Relaxed structures from a DFT study of one In atom on free-standing monolayer 1T-HfS2 with one S vacancy in the upper face

They can include metastable forms and reference structures, such as a clean host or a free molecule. Learned potentials proposed many of the starting structures, and made any amorphous part.

A slab (Hf16InS31, net moment 1 μB), relaxed in r2SCAN+rVV10:
48
Lattice="14.5334 0 0 -7.2667 12.5863 0 0 0 17" pbc="T T F"
S 5.41 11.484 6.386
S 0.049 2.092 6.478
S 10.784 2.135 6.487
S 7.267 8.227 6.487
S -5.405 11.538 6.478
S 3.744 2.131 6.568
S -1.826 5.216 6.606
S 1.869 5.213 6.625
S 3.655 8.326 6.595
S -3.636 8.351 6.606
S 0.013 8.368 6.588
S 1.797 11.543 6.594
S -1.791 11.553 6.625
S 7.268 2.099 6.683
S 5.479 5.2 6.682
S 9.067 5.205 6.67
Hf 12.638 1.077 7.642
Hf 7.278 10.36 7.643
Hf 1.949 1.095 7.799
Hf 3.637 10.46 7.934
Hf 0.015 4.183 8.005
Hf -1.8 7.321 8.029
Hf 1.822 7.321 8.047
Hf -3.61 10.462 8.004
Hf 0.011 10.458 8.046
Hf 5.502 1.022 8.127
Hf 9.076 1.026 8.076
Hf 3.663 4.209 8.127
Hf 10.901 4.189 8.075
Hf 5.453 7.302 8.076
Hf 9.104 7.3 8.075
Hf 7.273 4.169 8.173
S 1.777 3.014 9.424
S 12.768 2.965 9.352
S 1.876 9.443 9.447
S 8.978 9.529 9.353
S 5.555 9.553 9.364
S -3.742 12.572 9.423
S 3.809 12.575 9.363
S 9.133 3.102 9.538
S 0.006 6.24 9.467
S -3.607 6.278 9.52
S 3.629 6.303 9.548
S 7.28 6.312 9.538
S -1.833 9.426 9.467
S 0.033 12.531 9.548
S 5.449 3.115 9.576
In 6.515 12.126 10.614

A slab (Hf16InS31, net moment 1 μB), relaxed in r2SCAN+rVV10:
48
Lattice="14.5334 0 0 -7.2667 12.5863 0 0 0 17" pbc="T T F"
S -0.002 2.143 6.384
S 3.747 2.162 6.486
S 10.782 2.162 6.485
S -5.456 11.481 6.475
S 5.451 11.481 6.475
S -1.86 5.241 6.592
S 1.856 5.241 6.593
S -3.663 8.344 6.623
S 3.659 8.344 6.623
S 7.264 8.263 6.567
S -0.002 8.374 6.585
S -1.812 11.543 6.604
S 1.808 11.542 6.604
S 7.264 2.115 6.669
S 5.474 5.225 6.682
S 9.054 5.226 6.682
Hf 1.904 1.085 7.641
Hf 12.625 1.085 7.64
Hf 7.265 10.335 7.797
Hf -0.002 4.191 7.932
Hf -1.813 7.331 8.044
Hf 1.809 7.331 8.044
Hf -3.627 10.465 8.002
Hf -0.002 10.468 8.026
Hf 3.623 10.465 8.003
Hf 5.468 1.035 8.073
Hf 9.061 1.035 8.072
Hf 3.641 4.196 8.075
Hf 10.888 4.197 8.074
Hf 5.425 7.293 8.126
Hf 9.104 7.294 8.126
Hf 7.264 4.186 8.172
S 3.475 0.029 9.351
S 11.055 0.03 9.351
S 1.742 2.982 9.362
S 12.786 2.983 9.361
S -0.002 6.223 9.444
S 5.517 9.525 9.422
S 9.013 9.524 9.422
S 5.412 3.109 9.537
S 9.118 3.109 9.536
S -3.598 6.275 9.546
S 3.594 6.276 9.547
S -1.841 9.444 9.464
S 1.837 9.444 9.464
S -0.002 12.555 9.518
S 7.265 6.293 9.574
In -0.004 0.863 10.616

A slab (Hf16InS31, net moment 1 μB), relaxed in r2SCAN+rVV10:
48
Lattice="14.5334 0 0 -7.2667 12.5863 0 0 0 17" pbc="T T F"
In 7.272 10.645 6
S 3.771 2.173 7.875
S 10.758 2.175 7.872
S -0.002 2.009 8.033
S -1.835 5.256 7.992
S 1.832 5.257 7.994
S 5.476 5.263 8.047
S 7.265 8.332 7.988
S -0.001 8.391 8.007
S 1.832 11.532 8.049
S 7.265 2.114 8.057
S 9.053 5.263 8.052
S -3.661 8.397 8.066
S 3.657 8.397 8.066
S -1.835 11.533 8.052
S -5.584 11.523 8.182
S 5.577 11.523 8.184
Hf 2.072 1.244 9.219
Hf 12.455 1.241 9.215
Hf -0.001 4.217 9.413
Hf -1.806 7.331 9.448
Hf 5.515 1.056 9.513
Hf 9.013 1.054 9.514
Hf 7.263 4.203 9.54
Hf 3.668 4.277 9.484
Hf 10.862 4.275 9.485
Hf 1.803 7.332 9.451
Hf 7.261 10.135 9.537
Hf -3.585 10.457 9.53
Hf -0.001 10.484 9.454
Hf 3.584 10.457 9.532
Hf 5.386 7.269 9.56
Hf 9.141 7.27 9.559
S 3.55 0.056 10.835
S 10.977 0.059 10.836
S 1.804 3.086 10.831
S 12.723 3.086 10.826
S 5.43 3.153 10.939
S 9.098 3.153 10.941
S -0.003 6.264 10.884
S -1.803 9.431 10.939
S 1.796 9.431 10.937
S -3.596 6.292 11
S 3.588 6.293 11
S 7.265 6.291 10.959
S -5.43 9.443 10.993
S 5.425 9.445 11
S -0.003 12.583 10.979

A slab (Hf16InS31, net moment 1 μB), relaxed in r2SCAN+rVV10:
48
Lattice="14.5334 0 0 -7.2667 12.5863 0 0 0 17" pbc="T T F"
In 3.523 10.427 6.022
S 3.785 2.187 7.866
S 10.747 2.167 7.854
S 7.249 8.226 7.855
S -0.016 2.01 8.04
S 7.277 2.112 8.032
S -1.823 5.249 7.986
S 5.467 5.249 8.029
S 9.06 5.232 8.021
S 1.829 5.265 8.025
S -3.635 8.385 7.989
S 0.022 8.405 8.009
S -1.794 11.541 8.026
S -5.537 11.57 8.042
S 3.634 8.42 8.055
S 1.84 11.526 8.054
S 5.462 11.546 8.062
Hf 2.087 1.209 9.181
Hf 12.435 1.215 9.196
Hf 7.267 10.164 9.198
Hf -0.01 4.207 9.425
Hf -1.82 7.342 9.426
Hf -3.629 10.478 9.426
Hf 5.534 1.042 9.492
Hf 9.014 1.076 9.522
Hf 7.267 4.198 9.517
Hf 3.668 4.275 9.491
Hf 10.867 4.265 9.467
Hf 1.784 7.329 9.479
Hf 5.437 7.27 9.523
Hf 9.125 7.281 9.468
Hf -0.03 10.469 9.482
Hf 3.623 10.484 9.632
S 3.555 0.04 10.81
S 1.81 3.063 10.811
S 12.704 3.086 10.807
S 9.022 9.463 10.807
S 10.984 0.075 10.881
S 5.441 3.144 10.913
S 9.092 3.163 10.938
S -3.633 6.296 10.949
S -0.023 6.263 10.901
S 7.283 6.296 10.937
S -1.857 9.439 10.904
S 1.796 9.43 10.949
S 5.554 9.479 10.884
S 3.618 6.301 10.978
S -0.004 12.576 10.978

A slab (Hf16InS31, net moment 1 μB), relaxed in r2SCAN+rVV10:
48
Lattice="14.5334 0 0 -7.2667 12.5863 0 0 0 17" pbc="T T F"
In -7.245 12.572 6.002
S 3.761 2.17 7.915
S 10.77 2.173 7.903
S 7.268 8.246 7.914
S -1.823 5.238 8.023
S 1.826 5.24 8.037
S -3.646 8.388 8.042
S 0.003 8.39 8.007
S 3.641 8.386 8.036
S 1.819 11.546 8.025
S -1.819 11.551 8.045
S 0 2.001 8.095
S 7.265 2.119 8.068
S 5.468 5.234 8.054
S 9.063 5.235 8.068
S -5.541 11.59 8.102
S 5.532 11.585 8.096
Hf 2.104 1.23 9.301
Hf 12.421 1.218 9.28
Hf 7.252 10.15 9.3
Hf -1.815 7.338 9.442
Hf 1.815 7.343 9.448
Hf 0.005 10.489 9.445
Hf 9 1.045 9.525
Hf 5.528 1.052 9.531
Hf 0.001 4.257 9.487
Hf 3.672 4.273 9.523
Hf 10.862 4.268 9.523
Hf 5.401 7.27 9.523
Hf 9.119 7.273 9.529
Hf -3.572 10.453 9.493
Hf 3.581 10.458 9.488
Hf 7.265 4.197 9.561
S 3.571 0.018 10.866
S 10.955 0.024 10.864
S 1.794 3.092 10.883
S 12.723 3.087 10.861
S -0.006 6.296 10.914
S -1.82 9.441 10.929
S 1.81 9.442 10.914
S 5.487 9.486 10.884
S 9.037 9.483 10.865
S 5.437 3.146 10.961
S 9.088 3.144 10.968
S -3.618 6.307 10.995
S 3.601 6.311 10.998
S 7.261 6.305 10.961
S -0.005 12.565 10.998

A slab (Hf16InS31, net moment 1 μB), relaxed in r2SCAN+rVV10:
48
Lattice="14.5334 0 0 -7.2667 12.5863 0 0 0 17" pbc="T T F"
S 0.059 2.199 6.825
S 3.82 2.174 6.762
S 7.294 8.191 6.761
S 0.006 8.387 6.839
S 5.392 11.436 6.825
S -5.493 11.562 6.81
S 1.899 5.23 6.87
S 5.551 5.186 6.94
S -1.811 5.262 6.896
S 3.687 8.327 6.87
S -3.637 8.368 6.876
S 1.804 11.524 6.896
S -1.799 11.553 6.876
S 7.332 2.056 6.988
S 9.152 5.209 6.988
S 11.184 1.934 7.7
Hf 2.004 1.205 7.982
Hf 7.225 10.248 7.982
Hf 0.065 4.237 8.291
Hf 1.835 7.332 8.265
Hf -1.775 7.369 8.307
Hf -0.003 10.439 8.307
Hf 3.63 10.412 8.291
Hf -3.651 10.499 8.253
Hf 5.518 1.015 8.38
Hf 7.367 4.138 8.438
Hf 3.715 4.216 8.365
Hf 5.473 7.261 8.365
Hf 9.147 7.3 8.38
Hf 9.009 0.877 8.481
Hf 11.012 4.346 8.481
In 13.459 0.621 8.639
S 9.001 9.516 9.65
S 3.526 0.033 9.65
S 1.871 3.044 9.685
S 0.059 6.35 9.735
S 1.797 9.36 9.735
S 5.567 9.444 9.684
S -1.856 9.463 9.733
S 5.469 3.114 9.821
S 3.651 6.283 9.786
S 7.304 6.294 9.821
S -3.589 6.419 9.893
S -0.087 12.485 9.893
S 9.127 3.122 9.971
S -1.582 3.571 10.09
S 3.383 12.171 10.089
Hf 11.225 1.91 10.239
